Relaxed structures from a DFT study of the aqueous cleavage of the Si-N bond of Si(NH2)3-N(SiH3)2 (a cluster model of silicon nitride) by water; 3 further explicit waters

They can include metastable forms and fragments. Learned potentials proposed many of the starting structures.

The reactants' complex (20 H, 4 N, 4 O and 3 Si atoms, singlet), relaxed in B3LYP-D4 in a continuum of water:
31
pbc="F F F"
N -0.071 -2.148 0.986
Si 0.265 -0.5 0.596
N -1.235 0.33 0.817
N 0.711 -0.289 -1.059
N 1.594 0.115 1.537
Si 2.455 -0.941 2.622
Si 2.093 1.78 1.405
O 0.136 2.235 -2.175
O -1.977 -2.957 -1.089
O -2.15 1.301 -3.377
O -3.018 -0.364 -1.301
H 0.656 -2.844 0.822
H -0.544 -2.357 1.865
H -1.209 1.346 0.724
H -1.755 0.102 1.666
H 1.686 -0.478 -1.293
H 0.113 -0.744 -1.751
H 3.586 -0.161 3.188
H 1.6 -1.416 3.739
H 3.003 -2.128 1.92
H 2.286 2.377 2.751
H 1.04 2.534 0.684
H 3.371 1.92 0.659
H 0.392 1.39 -1.716
H -0.017 2.868 -1.457
H -2.395 -2.086 -1.277
H -1.338 -2.747 -0.37
H -1.353 1.718 -2.963
H -2.764 2.033 -3.536
H -2.421 -0.091 -0.557
H -2.742 0.203 -2.057

The products' complex (20 H, 4 N, 4 O and 3 Si atoms, singlet), relaxed in B3LYP-D4 in a continuum of water:
31
pbc="F F F"
N 2.794 0.893 0.26
Si 1.545 -0.686 0.398
N 0.468 -2.358 0.494
N 1.787 -0.964 -1.289
N -1.722 0.494 -0.951
Si -3.16 1.054 -0.193
Si -1.39 0.148 -2.602
O 2.589 -1.445 1.484
O 0.258 2.817 1.191
O 0.357 0.217 0.994
O -1.316 -0.669 2.792
H 2.91 1.353 1.168
H 2.406 1.604 -0.367
H 0.149 -2.515 1.454
H 0.975 -3.201 0.208
H 2.194 -0.273 -1.912
H 1.269 -1.663 -1.812
H -4.187 1.316 -1.232
H -3.714 0.067 0.776
H -2.921 2.308 0.575
H -2.602 0.482 -3.395
H -0.248 0.941 -3.13
H -1.068 -1.285 -2.84
H 3.38 -0.966 1.763
H -0.376 -2.302 -0.083
H 3.734 0.674 -0.086
H -0.929 0.364 -0.287
H 0.301 1.809 1.108
H -0.684 3.03 1.119
H -0.678 -0.337 2.08
H -2.123 -0.906 2.314

An intermediate (20 H, 4 N, 4 O and 3 Si atoms, singlet), relaxed in B3LYP-D4 in a continuum of water:
31
pbc="F F F"
N -1.003 -1.556 1.152
Si -0.665 0.134 0.091
N -0.485 1.862 -0.949
N -2.331 0.509 0.292
N 0.42 0.744 1.354
Si 2.103 0.365 1.232
Si -0.274 1.669 2.641
O 0.057 -0.695 -1.081
O -1.493 -1.493 -3.092
O 1.776 0.24 -2.848
O 1.207 -3.054 -0.886
H -1.417 -1.404 2.077
H -0.127 -2.061 1.301
H -0.795 2.698 -0.445
H -1.01 1.832 -1.828
H -2.787 1.313 -0.128
H -3.001 -0.105 0.745
H 2.712 0.918 -0.006
H 2.821 0.939 2.397
H 2.34 -1.104 1.219
H -1.275 0.887 3.414
H 0.801 2.092 3.573
H -0.959 2.89 2.139
H 1.128 -0.095 -2.156
H 0.492 2.018 -1.207
H -1.622 -2.202 0.651
H -0.889 -1.616 -3.838
H 2.527 0.569 -2.334
H -0.908 -1.19 -2.338
H 0.767 -2.151 -0.935
H 1.89 -2.951 -0.208

An intermediate (20 H, 4 N, 4 O and 3 Si atoms, singlet), relaxed in B3LYP-D4 in a continuum of water:
31
pbc="F F F"
N -0.908 1.145 1.417
Si 0.278 0.085 0.021
N -0.951 0.575 -1.122
N 0.147 -1.226 1.16
N 1.565 1.277 0.297
Si 1.585 2.711 -0.668
Si 2.771 0.903 1.48
O -2.044 -2.913 0.389
O -0.294 -3.226 -1.861
O -3.386 -0.855 -0.93
O 1.105 -0.961 -1.106
H -1.833 0.727 1.557
H -0.463 1.19 2.338
H -2.518 -0.374 -1.016
H -1.428 1.468 -1.014
H 0.83 -1.975 1.064
H -0.044 -1.056 2.144
H 1.666 2.402 -2.121
H 2.758 3.54 -0.3
H 0.355 3.525 -0.468
H 2.191 0.82 2.848
H 3.432 -0.401 1.209
H 3.809 1.963 1.48
H -3.631 -1.091 -1.837
H -0.738 0.423 -2.106
H -1.065 2.115 1.134
H -1.317 -2.327 0.72
H -2.647 -2.279 -0.061
H -0.954 -3.255 -1.136
H 1.492 -0.507 -1.866
H 0.237 -2.422 -1.645

An intermediate (20 H, 4 N, 4 O and 3 Si atoms, singlet), relaxed in B3LYP-D4 in a continuum of water:
31
pbc="F F F"
N -1.53 0.367 0.776
Si 0.008 -0.191 1.286
N -0.813 -0.727 3.032
N 1.173 0.725 2.161
N 0.834 0.383 -0.465
Si 1.013 2.145 -0.701
Si 2.309 -0.557 -0.858
O 0.402 -1.786 0.991
O -0.939 -2.79 -1.147
O -2.43 1.525 -2.123
O -0.816 -0.507 -2.349
H -0.345 -0.56 -3.193
H -1.727 0.809 -0.117
H -0.143 -1.24 3.612
H -1.158 0.055 3.598
H 1.214 0.728 3.176
H 2.05 1.057 1.773
H 2.319 2.556 -0.138
H 0.999 2.422 -2.156
H -0.086 2.869 -0.037
H 1.941 -1.859 -1.44
H 3.058 0.228 -1.874
H 3.162 -0.704 0.337
H 0.13 0.038 -1.24
H -1.605 -1.359 2.886
H -2.328 0.428 1.4
H -0.931 -1.914 -1.677
H -1.799 0.746 -2.285
H -0.095 -2.215 0.246
H -1.871 -2.966 -0.952
H -1.994 2.291 -2.523
